Relaxed structures from a DFT study of the reaction Si-H* + MoO2Cl2 → Si-MoO2Cl* + HCl (ligand exchange on a hydrogen-ended surface) on Si0.5Ge0.5(100)-(2×1), with one H on each dimer atom

They can include metastable forms and reference structures, such as a clean host or a free molecule. Learned potentials proposed many of the starting structures, and made any amorphous part.

A slab (Cl2Ge28H24MoO2Si28), relaxed in r2SCAN+rVV10 with the first 32 atoms held:
85
Lattice="11.0667 0 0 0 11.0667 0 0 0 27.5" pbc="T T F"
H 3.598 0.842 6.015
H 9.121 0.841 6.005
H 4.704 1.916 6.021
H 10.257 1.954 6.036
H 0.807 3.582 6.037
H 6.372 3.599 6.017
H 1.93 4.685 6.029
H 7.483 4.721 6.046
H 9.133 6.326 6.044
H 3.584 6.371 6
H 4.724 7.489 6.036
H 10.237 7.505 6.044
H 0.831 9.102 6.049
H 6.342 9.119 6.042
H 1.928 10.234 6.017
H 7.467 10.225 6.018
Ge 2.767 0 6.959
Ge 8.3 0 6.959
Si 0 2.767 6.959
Ge 5.533 2.767 6.959
Ge 2.767 5.533 6.959
Si 8.3 5.533 6.959
Si 0 8.3 6.959
Si 5.533 8.3 6.959
Si 1.383 1.383 8.343
Ge 6.917 1.383 8.343
Si 4.15 4.15 8.343
Ge 9.683 4.15 8.343
Si 1.383 6.917 8.343
Si 6.917 6.917 8.343
Ge 4.15 9.683 8.343
Ge 9.683 9.683 8.343
Si 2.726 2.806 9.675
Si 0.05 5.513 9.704
Ge 5.535 5.534 9.719
Ge 2.755 8.279 9.741
Si 8.258 8.303 9.69
Si 5.55 11.047 9.717
Ge 11.063 0.045 9.758
Ge 8.332 2.739 9.785
Ge 4.118 1.384 10.989
Ge 9.664 6.9 10.989
Si 1.368 4.128 11.134
Si 6.935 4.164 11.057
Si 1.394 9.702 11.052
Si 9.71 1.392 11.227
Ge 4.172 6.927 11.218
Ge 6.905 9.664 11.173
Ge 5.538 2.778 12.365
Si 8.277 5.543 12.359
Ge 11.053 8.327 12.362
Si 2.766 11.054 12.355
Si 0.03 2.758 12.569
Ge 2.739 5.499 12.601
Ge 8.338 11.052 12.644
Si 5.542 8.307 12.653
Si 1.446 1.285 13.811
Ge 9.631 4.225 13.84
Si 4.075 9.773 13.844
Ge 6.834 1.443 13.939
Ge 4.232 4.093 13.939
Si 6.992 6.834 13.857
Ge 1.301 6.989 13.913
Si 9.784 9.605 13.924
Si 4.956 0.498 15.072
Ge 3.229 2.212 15.122
Si 6.068 5.079 15.127
Si 10.556 6.023 15.111
Ge 8.836 7.743 15.104
Ge 2.263 8.875 15.131
Si 0.511 10.593 15.079
Ge 7.78 3.327 15.168
O 5.699 8.531 16.374
H 5.254 0.151 16.496
H 5.723 5.482 16.521
H 10.89 5.632 16.511
H 0.171 11.011 16.471
H 2.819 2.533 16.567
H 8.198 2.983 16.607
H 8.469 8.052 16.562
H 2.652 8.525 16.575
Cl 7.834 10.733 17.658
Mo 6.186 9.19 17.848
O 6.783 7.917 18.757
Cl 4.39 9.957 18.968

A slab (Cl2Ge28H24MoO2Si28), relaxed in r2SCAN+rVV10 with the first 32 atoms held:
85
Lattice="11.0667 0 0 0 11.0667 0 0 0 27.5" pbc="T T F"
H 3.598 0.842 6.015
H 9.121 0.841 6.005
H 4.704 1.916 6.021
H 10.257 1.954 6.036
H 0.807 3.582 6.037
H 6.372 3.599 6.017
H 1.93 4.685 6.029
H 7.483 4.721 6.046
H 9.133 6.326 6.044
H 3.584 6.371 6
H 4.724 7.489 6.036
H 10.237 7.505 6.044
H 0.831 9.102 6.049
H 6.342 9.119 6.042
H 1.928 10.234 6.017
H 7.467 10.225 6.018
Ge 2.767 0 6.959
Ge 8.3 0 6.959
Si 0 2.767 6.959
Ge 5.533 2.767 6.959
Ge 2.767 5.533 6.959
Si 8.3 5.533 6.959
Si 0 8.3 6.959
Si 5.533 8.3 6.959
Si 1.383 1.383 8.343
Ge 6.917 1.383 8.343
Si 4.15 4.15 8.343
Ge 9.683 4.15 8.343
Si 1.383 6.917 8.343
Si 6.917 6.917 8.343
Ge 4.15 9.683 8.343
Ge 9.683 9.683 8.343
Si 2.725 2.808 9.675
Si 0.052 5.513 9.702
Ge 5.533 5.534 9.722
Ge 2.754 8.277 9.742
Si 8.258 8.303 9.688
Si 5.549 11.047 9.714
Ge 11.065 0.045 9.76
Ge 8.332 2.741 9.786
Ge 4.119 1.384 10.984
Ge 9.667 6.901 10.984
Si 1.372 4.133 11.135
Si 6.933 4.162 11.06
Si 1.395 9.7 11.056
Si 9.714 1.398 11.228
Ge 4.161 6.918 11.224
Ge 6.903 9.664 11.168
Ge 5.533 2.776 12.366
Si 8.282 5.544 12.353
Ge 11.054 8.322 12.363
Si 2.77 11.055 12.353
Si 0.04 2.768 12.572
Ge 2.73 5.494 12.626
Si 5.534 8.304 12.643
Ge 8.337 11.055 12.631
Si 1.459 1.292 13.812
Ge 9.639 4.239 13.844
Si 6.994 6.839 13.841
Si 4.08 9.776 13.841
Ge 6.826 1.431 13.928
Ge 1.285 6.988 13.937
Si 9.776 9.607 13.906
Ge 4.225 4.076 13.957
Si 4.993 0.456 15.115
Ge 3.255 2.174 15.144
Ge 7.792 3.31 15.147
Si 6.088 5.061 15.096
Si 10.521 6.051 15.137
Ge 8.798 7.783 15.122
Ge 2.248 8.894 15.116
Si 0.497 10.605 15.059
O 2.876 5.631 16.418
H 5.345 0.043 16.506
H 5.788 5.466 16.501
H 10.846 5.645 16.535
H 0.156 11.017 16.453
H 2.809 2.499 16.578
H 8.195 2.977 16.594
H 8.368 8.154 16.55
H 2.626 8.593 16.575
Mo 3.287 5.921 18.027
O 4.386 7.186 18.054
Cl 4.203 4.076 18.934
Cl 1.438 6.503 19.166

A slab (Cl2Ge28H24MoO2Si28), relaxed in r2SCAN+rVV10 with the first 32 atoms held:
85
Lattice="11.0667 0 0 0 11.0667 0 0 0 27.5" pbc="T T F"
H 3.598 0.842 6.015
H 9.121 0.841 6.005
H 4.704 1.916 6.021
H 10.257 1.954 6.036
H 0.807 3.582 6.037
H 6.372 3.599 6.016
H 1.93 4.685 6.029
H 7.483 4.721 6.046
H 9.133 6.326 6.044
H 3.584 6.371 6
H 4.724 7.489 6.036
H 10.237 7.505 6.044
H 0.831 9.102 6.049
H 6.342 9.119 6.042
H 1.928 10.234 6.016
H 7.467 10.225 6.018
Ge 2.767 0 6.959
Ge 8.3 0 6.959
Si 0 2.767 6.959
Ge 5.533 2.767 6.959
Ge 2.767 5.533 6.959
Si 8.3 5.533 6.959
Si 0 8.3 6.959
Si 5.533 8.3 6.959
Si 1.383 1.383 8.343
Ge 6.917 1.383 8.343
Si 4.15 4.15 8.343
Ge 9.683 4.15 8.343
Si 1.383 6.917 8.343
Si 6.917 6.917 8.343
Ge 4.15 9.683 8.343
Ge 9.683 9.683 8.343
Si 2.725 2.808 9.675
Si 0.05 5.515 9.702
Ge 5.532 5.533 9.722
Ge 2.751 8.278 9.742
Si 8.259 8.303 9.688
Si 5.552 11.046 9.712
Ge 11.064 0.045 9.761
Ge 8.332 2.739 9.786
Ge 4.124 1.386 10.98
Ge 9.666 6.901 10.988
Si 1.367 4.133 11.134
Si 6.933 4.16 11.058
Si 1.393 9.699 11.059
Si 9.714 1.397 11.23
Ge 4.159 6.92 11.222
Ge 6.908 9.668 11.169
Si 2.777 11.055 12.346
Ge 5.537 2.774 12.367
Si 8.281 5.539 12.351
Ge 11.049 8.324 12.374
Si 0.033 2.771 12.573
Ge 2.725 5.495 12.621
Si 5.537 8.306 12.636
Ge 8.338 11.06 12.642
Si 1.469 1.299 13.796
Si 6.988 6.834 13.829
Si 4.086 9.777 13.834
Ge 6.829 1.44 13.941
Ge 4.225 4.076 13.947
Ge 9.634 4.243 13.853
Ge 1.281 6.987 13.943
Si 9.767 9.604 13.926
Si 0.529 10.593 15.024
Si 4.993 0.456 15.115
Ge 3.257 2.177 15.144
Si 6.064 5.08 15.107
Ge 8.783 7.769 15.124
Ge 2.275 8.878 15.127
Ge 7.778 3.33 15.161
Si 10.518 6.049 15.151
H 0.21 0.015 16.404
H 5.338 0.039 16.506
H 5.723 5.499 16.499
H 10.849 5.637 16.544
H 8.299 8.117 16.537
H 2.814 2.515 16.576
H 8.184 3.001 16.607
H 2.671 8.569 16.578
O 10.884 8.625 17.572
Cl 8.693 11.045 17.711
Mo 10.469 9.928 18.554
Cl 1.221 0.094 19.068
O 9.946 9.261 19.997

A slab (Cl2Ge28H24MoO2Si28), relaxed in r2SCAN+rVV10 with the first 32 atoms held:
85
Lattice="11.0667 0 0 0 11.0667 0 0 0 27.5" pbc="T T F"
H 3.598 0.842 6.015
H 9.121 0.841 6.006
H 4.704 1.916 6.021
H 10.257 1.954 6.036
H 0.807 3.582 6.037
H 6.372 3.599 6.017
H 1.93 4.685 6.029
H 7.483 4.721 6.046
H 9.133 6.326 6.044
H 3.584 6.371 6
H 4.724 7.488 6.036
H 10.237 7.505 6.044
H 0.831 9.102 6.049
H 6.342 9.119 6.042
H 1.928 10.234 6.017
H 7.467 10.225 6.018
Ge 2.767 0 6.959
Ge 8.3 0 6.959
Si 0 2.767 6.959
Ge 5.533 2.767 6.959
Ge 2.767 5.533 6.959
Si 8.3 5.533 6.959
Si 0 8.3 6.959
Si 5.533 8.3 6.959
Si 1.383 1.383 8.343
Ge 6.917 1.383 8.343
Si 4.15 4.15 8.343
Ge 9.683 4.15 8.343
Si 1.383 6.917 8.343
Si 6.917 6.917 8.343
Ge 4.15 9.683 8.343
Ge 9.683 9.683 8.343
Si 2.725 2.808 9.672
Si 0.051 5.513 9.702
Ge 5.534 5.534 9.722
Ge 2.753 8.278 9.744
Si 8.258 8.302 9.687
Si 5.549 11.046 9.714
Ge 11.065 0.045 9.761
Ge 8.332 2.741 9.787
Ge 4.118 1.386 10.982
Ge 9.664 6.899 10.984
Si 1.373 4.132 11.132
Si 6.934 4.164 11.062
Si 1.395 9.702 11.059
Si 9.715 1.397 11.229
Ge 4.165 6.922 11.225
Ge 6.9 9.658 11.167
Ge 5.533 2.775 12.364
Si 8.28 5.546 12.359
Ge 11.049 8.323 12.364
Si 2.771 11.06 12.355
Si 0.042 2.77 12.57
Ge 2.736 5.493 12.621
Ge 8.334 11.05 12.624
Si 5.537 8.301 12.653
Si 1.46 1.299 13.813
Ge 9.644 4.239 13.841
Si 4.086 9.783 13.842
Ge 6.826 1.424 13.92
Si 6.994 6.836 13.857
Ge 1.28 6.979 13.932
Si 9.766 9.603 13.908
Ge 4.23 4.075 13.958
Si 4.994 0.461 15.118
Ge 7.804 3.292 15.136
Si 6.104 5.04 15.098
Si 10.519 6.048 15.143
Ge 8.796 7.781 15.135
Ge 2.23 8.91 15.08
Si 0.481 10.618 15.052
Ge 3.256 2.178 15.151
O 5.28 8.148 16.363
H 5.353 0.061 16.509
H 5.818 5.392 16.517
H 10.856 5.641 16.538
H 0.156 11.015 16.454
H 2.824 2.517 16.586
H 8.205 2.956 16.581
H 8.374 8.15 16.564
H 2.575 8.615 16.558
Cl 3.101 6.002 17.636
Mo 4.618 7.671 17.838
O 5.891 7.072 18.747
Cl 3.87 9.471 18.969

A slab (ClGe28H23MoO2Si28), relaxed in r2SCAN+rVV10 with the first 32 atoms held:
83
Lattice="11.0667 0 0 0 11.0667 0 0 0 27.5" pbc="T T F"
H 3.598 0.842 6.015
H 9.121 0.841 6.005
H 4.704 1.916 6.021
H 10.257 1.954 6.036
H 0.807 3.582 6.037
H 6.372 3.599 6.017
H 1.93 4.685 6.029
H 7.483 4.721 6.046
H 9.133 6.326 6.044
H 3.584 6.371 6
H 4.724 7.489 6.036
H 10.237 7.505 6.044
H 0.831 9.102 6.049
H 6.342 9.119 6.042
H 1.928 10.234 6.017
H 7.467 10.225 6.018
Ge 2.767 0 6.959
Ge 8.3 0 6.959
Si 0 2.767 6.959
Ge 5.533 2.767 6.959
Ge 2.767 5.533 6.959
Si 8.3 5.533 6.959
Si 0 8.3 6.959
Si 5.533 8.3 6.959
Si 1.383 1.383 8.343
Ge 6.917 1.383 8.343
Si 4.15 4.15 8.343
Ge 9.683 4.15 8.343
Si 1.383 6.917 8.343
Si 6.917 6.917 8.343
Ge 4.15 9.683 8.343
Ge 9.683 9.683 8.343
Si 2.727 2.806 9.674
Si 0.053 5.512 9.703
Ge 5.53 5.534 9.718
Ge 2.754 8.277 9.744
Si 8.258 8.305 9.686
Si 5.549 11.047 9.716
Ge 11.064 0.045 9.759
Ge 8.332 2.741 9.788
Ge 4.119 1.385 10.988
Ge 9.664 6.9 10.981
Si 1.373 4.127 11.135
Si 6.924 4.161 11.055
Si 1.399 9.704 11.056
Si 9.717 1.397 11.23
Ge 4.165 6.918 11.225
Ge 6.907 9.666 11.171
Si 8.269 5.547 12.341
Ge 5.533 2.777 12.372
Ge 11.042 8.331 12.358
Si 2.768 11.061 12.358
Si 0.047 2.76 12.576
Ge 2.741 5.48 12.624
Si 5.54 8.305 12.644
Ge 8.341 11.059 12.638
Si 1.463 1.29 13.831
Ge 9.624 4.233 13.813
Si 6.99 6.831 13.846
Si 4.083 9.778 13.834
Ge 6.836 1.442 13.934
Ge 1.302 6.998 13.913
Si 9.786 9.614 13.918
Ge 4.232 4.07 13.972
Si 5.004 0.452 15.11
Si 6.08 5.07 15.126
Si 10.505 6.046 15.109
Ge 8.791 7.794 15.127
Ge 2.266 8.889 15.127
Si 0.51 10.601 15.082
Ge 3.265 2.166 15.162
Ge 7.796 3.323 15.163
H 5.358 0.03 16.496
H 5.755 5.492 16.518
H 0.163 11.008 16.474
H 2.844 2.478 16.601
H 8.229 2.982 16.595
H 8.388 8.135 16.567
H 2.672 8.547 16.566
O 0.082 3.51 17.187
Mo 0.458 5.156 17.255
Cl 2.694 5.552 17.348
O 10.665 5.885 18.505

A slab (ClGe28H23MoO2Si28), relaxed in r2SCAN+rVV10 with the first 32 atoms held:
83
Lattice="11.0667 0 0 0 11.0667 0 0 0 27.5" pbc="T T F"
H 3.598 0.842 6.015
H 9.121 0.841 6.005
H 4.704 1.916 6.021
H 10.257 1.954 6.036
H 0.807 3.582 6.037
H 6.372 3.599 6.017
H 1.93 4.685 6.029
H 7.483 4.721 6.046
H 9.133 6.326 6.044
H 3.584 6.371 6
H 4.724 7.489 6.036
H 10.237 7.505 6.044
H 0.831 9.102 6.049
H 6.342 9.119 6.042
H 1.928 10.234 6.017
H 7.467 10.225 6.018
Ge 2.767 0 6.959
Ge 8.3 0 6.959
Si 0 2.767 6.959
Ge 5.533 2.767 6.959
Ge 2.767 5.533 6.959
Si 8.3 5.533 6.959
Si 0 8.3 6.959
Si 5.533 8.3 6.959
Si 1.383 1.383 8.343
Ge 6.917 1.383 8.343
Si 4.15 4.15 8.343
Ge 9.683 4.15 8.343
Si 1.383 6.917 8.343
Si 6.917 6.917 8.343
Ge 4.15 9.683 8.343
Ge 9.683 9.683 8.343
Si 2.724 2.807 9.676
Si 0.05 5.513 9.703
Ge 5.534 5.533 9.723
Ge 2.754 8.276 9.74
Si 8.258 8.304 9.691
Si 5.554 11.046 9.71
Ge 11.062 0.047 9.761
Ge 8.33 2.741 9.786
Ge 4.131 1.388 10.976
Ge 9.661 6.896 10.989
Si 1.364 4.129 11.137
Si 6.935 4.163 11.063
Si 1.397 9.701 11.051
Si 9.711 1.4 11.229
Ge 4.162 6.92 11.222
Ge 6.904 9.668 11.172
Si 2.785 11.053 12.335
Ge 5.538 2.776 12.369
Si 8.284 5.536 12.364
Ge 11.059 8.323 12.362
Ge 8.33 0.004 12.641
Si 0.026 2.768 12.582
Ge 2.727 5.493 12.616
Si 5.536 8.306 12.643
Si 1.475 1.288 13.777
Si 6.987 6.836 13.839
Si 4.084 9.783 13.839
Ge 4.217 4.072 13.945
Ge 9.626 4.232 13.874
Ge 1.278 6.981 13.935
Si 9.762 9.602 13.902
Ge 6.823 1.445 13.952
Si 0.53 10.593 15.029
Si 4.986 0.462 15.122
Ge 3.244 2.175 15.144
Si 6.05 5.083 15.109
Si 10.522 6.045 15.15
Ge 8.795 7.775 15.123
Ge 2.275 8.864 15.131
Ge 7.761 3.337 15.179
H 5.33 0.04 16.51
H 5.701 5.504 16.497
H 10.865 5.659 16.547
H 8.357 8.146 16.545
H 2.793 2.514 16.57
H 8.135 3.019 16.631
H 2.652 8.556 16.586
O 10.823 2.255 16.778
Mo 10.703 0.61 17.152
Cl 8.577 11.022 17.579
O 0.738 0.226 18.365

A slab (ClGe28H23MoO2Si28), relaxed in r2SCAN+rVV10 with the first 32 atoms held:
83
Lattice="11.0667 0 0 0 11.0667 0 0 0 27.5" pbc="T T F"
H 3.598 0.842 6.015
H 9.121 0.841 6.005
H 4.704 1.916 6.021
H 10.257 1.954 6.036
H 0.807 3.582 6.037
H 6.372 3.599 6.017
H 1.93 4.685 6.029
H 7.483 4.721 6.046
H 9.133 6.326 6.044
H 3.584 6.371 6
H 4.724 7.489 6.036
H 10.237 7.505 6.044
H 0.831 9.102 6.049
H 6.342 9.119 6.042
H 1.928 10.234 6.017
H 7.467 10.225 6.018
Ge 2.767 0 6.959
Ge 8.3 0 6.959
Si 0 2.767 6.959
Ge 5.533 2.767 6.959
Ge 2.767 5.533 6.959
Si 8.3 5.533 6.959
Si 0 8.3 6.959
Si 5.533 8.3 6.959
Si 1.383 1.383 8.343
Ge 6.917 1.383 8.343
Si 4.15 4.15 8.343
Ge 9.683 4.15 8.343
Si 1.383 6.917 8.343
Si 6.917 6.917 8.343
Ge 4.15 9.683 8.343
Ge 9.683 9.683 8.343
Si 2.725 2.806 9.678
Si 0.052 5.506 9.696
Ge 5.534 5.533 9.723
Ge 2.757 8.279 9.739
Si 8.257 8.304 9.689
Si 5.547 11.047 9.716
Ge 11.063 0.048 9.761
Ge 8.332 2.743 9.786
Ge 4.119 1.386 10.993
Ge 9.658 6.882 10.972
Si 1.367 4.13 11.137
Si 6.933 4.161 11.063
Si 1.397 9.7 11.05
Si 9.713 1.402 11.23
Ge 4.164 6.923 11.222
Ge 6.905 9.672 11.173
Ge 11.059 8.3 12.33
Ge 5.548 2.767 12.372
Si 8.277 5.543 12.361
Si 2.765 11.053 12.362
Ge 8.338 0.004 12.641
Si 0.025 2.775 12.584
Ge 2.732 5.494 12.614
Si 5.536 8.311 12.644
Si 1.461 1.31 13.82
Si 6.992 6.849 13.844
Si 4.084 9.785 13.848
Ge 4.233 4.079 13.936
Ge 9.625 4.246 13.867
Ge 1.279 6.983 13.924
Si 9.785 9.585 13.852
Ge 6.838 1.444 13.963
Si 0.506 10.568 15.029
Si 4.998 0.462 15.128
Ge 3.268 2.188 15.146
Si 6.059 5.093 15.109
Si 10.519 6.061 15.145
Ge 8.803 7.799 15.117
Ge 2.274 8.864 15.131
Ge 7.767 3.344 15.182
H 5.332 0.045 16.519
H 5.701 5.508 16.498
H 10.868 5.672 16.541
H 8.385 8.205 16.535
H 2.848 2.547 16.577
H 8.162 3.049 16.633
H 2.641 8.541 16.586
O 8.798 0.33 16.669
Mo 10.421 0.324 17.145
Cl 0.086 2.367 17.775
O 10.667 10.177 18.287

A slab (ClGe28H23MoO2Si28), relaxed in r2SCAN+rVV10 with the first 32 atoms held:
83
Lattice="11.0667 0 0 0 11.0667 0 0 0 27.5" pbc="T T F"
H 3.598 0.842 6.015
H 9.121 0.841 6.006
H 4.704 1.916 6.021
H 10.257 1.954 6.036
H 0.807 3.582 6.037
H 6.372 3.599 6.017
H 1.93 4.685 6.029
H 7.483 4.721 6.046
H 9.133 6.326 6.044
H 3.584 6.371 6
H 4.724 7.488 6.036
H 10.237 7.505 6.044
H 0.831 9.102 6.049
H 6.342 9.119 6.042
H 1.928 10.234 6.017
H 7.467 10.225 6.018
Ge 2.767 0 6.959
Ge 8.3 0 6.959
Si 0 2.767 6.959
Ge 5.533 2.767 6.959
Ge 2.767 5.533 6.959
Si 8.3 5.533 6.959
Si 0 8.3 6.959
Si 5.533 8.3 6.959
Si 1.383 1.383 8.343
Ge 6.917 1.383 8.343
Si 4.15 4.15 8.343
Ge 9.683 4.15 8.343
Si 1.383 6.917 8.343
Si 6.917 6.917 8.343
Ge 4.15 9.683 8.343
Ge 9.683 9.683 8.343
Si 2.724 2.808 9.677
Si 0.054 5.511 9.698
Ge 5.531 5.535 9.721
Ge 2.752 8.28 9.741
Si 8.258 8.303 9.69
Si 5.55 11.046 9.714
Ge 11.065 0.045 9.762
Ge 8.334 2.738 9.785
Ge 4.114 1.38 10.986
Ge 9.678 6.904 10.978
Si 1.365 4.129 11.137
Si 6.937 4.164 11.053
Si 1.396 9.701 11.059
Si 9.714 1.398 11.231
Ge 4.159 6.921 11.221
Ge 6.903 9.667 11.171
Si 8.294 5.542 12.338
Ge 5.548 2.768 12.359
Ge 11.056 8.323 12.368
Si 2.772 11.051 12.361
Si 0.035 2.765 12.581
Ge 2.717 5.506 12.62
Si 5.528 8.309 12.641
Ge 8.339 11.058 12.637
Si 1.455 1.285 13.816
Si 7.002 6.84 13.803
Ge 6.823 1.431 13.94
Ge 4.207 4.063 13.929
Ge 9.634 4.246 13.851
Ge 1.281 6.993 13.95
Si 9.773 9.603 13.911
Si 4.076 9.771 13.855
Si 4.993 0.45 15.125
Ge 3.254 2.167 15.148
Si 6.089 5.075 15.074
Si 10.513 6.056 15.145
Ge 8.782 7.781 15.121
Ge 2.253 8.891 15.142
Si 0.495 10.598 15.068
Ge 7.789 3.31 15.165
H 5.348 0.046 16.515
H 10.836 5.647 16.542
H 8.331 8.149 16.54
H 0.148 11.02 16.457
H 2.819 2.516 16.576
H 8.176 2.999 16.617
H 2.626 8.58 16.595
O 5.318 7.72 16.935
Mo 5.083 6.065 17.184
Cl 2.895 5.509 17.424
O 6.055 5.545 18.456

A slab (ClGe28H23MoO2Si28), relaxed in r2SCAN+rVV10 with the first 32 atoms held:
83
Lattice="11.0667 0 0 0 11.0667 0 0 0 27.5" pbc="T T F"
H 3.598 0.842 6.015
H 9.121 0.841 6.005
H 4.704 1.916 6.021
H 10.257 1.954 6.036
H 0.807 3.582 6.037
H 6.372 3.599 6.017
H 1.93 4.685 6.029
H 7.483 4.721 6.046
H 9.133 6.326 6.044
H 3.584 6.371 6
H 4.724 7.489 6.036
H 10.237 7.505 6.044
H 0.831 9.102 6.049
H 6.342 9.119 6.042
H 1.928 10.234 6.017
H 7.467 10.225 6.018
Ge 2.767 0 6.959
Ge 8.3 0 6.959
Si 0 2.767 6.959
Ge 5.533 2.767 6.959
Ge 2.767 5.533 6.959
Si 8.3 5.533 6.959
Si 0 8.3 6.959
Si 5.533 8.3 6.959
Si 1.383 1.383 8.343
Ge 6.917 1.383 8.343
Si 4.15 4.15 8.343
Ge 9.683 4.15 8.343
Si 1.383 6.917 8.343
Si 6.917 6.917 8.343
Ge 4.15 9.683 8.343
Ge 9.683 9.683 8.343
Si 2.725 2.808 9.677
Si 0.055 5.512 9.698
Ge 5.531 5.535 9.721
Ge 2.751 8.28 9.741
Si 8.258 8.303 9.69
Si 5.55 11.047 9.714
Ge 11.065 0.045 9.763
Ge 8.334 2.738 9.784
Ge 4.114 1.379 10.987
Ge 9.678 6.904 10.978
Si 1.365 4.129 11.137
Si 6.937 4.163 11.053
Si 1.397 9.701 11.06
Si 9.714 1.398 11.231
Ge 4.159 6.922 11.221
Ge 6.902 9.667 11.172
Si 8.295 5.541 12.337
Ge 5.547 2.768 12.36
Ge 11.055 8.324 12.368
Si 2.772 11.05 12.363
Si 0.035 2.765 12.581
Ge 2.717 5.507 12.619
Si 5.527 8.308 12.643
Ge 8.338 11.058 12.637
Si 1.455 1.285 13.817
Si 7.002 6.838 13.802
Ge 6.822 1.43 13.941
Ge 4.206 4.064 13.929
Ge 9.634 4.246 13.852
Ge 1.28 6.994 13.95
Si 9.771 9.603 13.911
Si 4.076 9.771 13.859
Si 4.992 0.451 15.128
Ge 3.253 2.168 15.149
Si 6.088 5.074 15.072
Si 10.513 6.056 15.147
Ge 8.782 7.78 15.121
Ge 2.25 8.892 15.144
Si 0.494 10.599 15.068
Ge 7.789 3.31 15.166
H 5.348 0.05 16.518
H 10.839 5.649 16.543
H 8.33 8.147 16.539
H 0.146 11.02 16.457
H 2.817 2.52 16.577
H 8.176 3 16.619
H 2.616 8.58 16.598
O 5.289 7.751 16.869
Mo 5.093 6.099 17.171
Cl 2.921 5.503 17.454
O 6.092 5.638 18.444
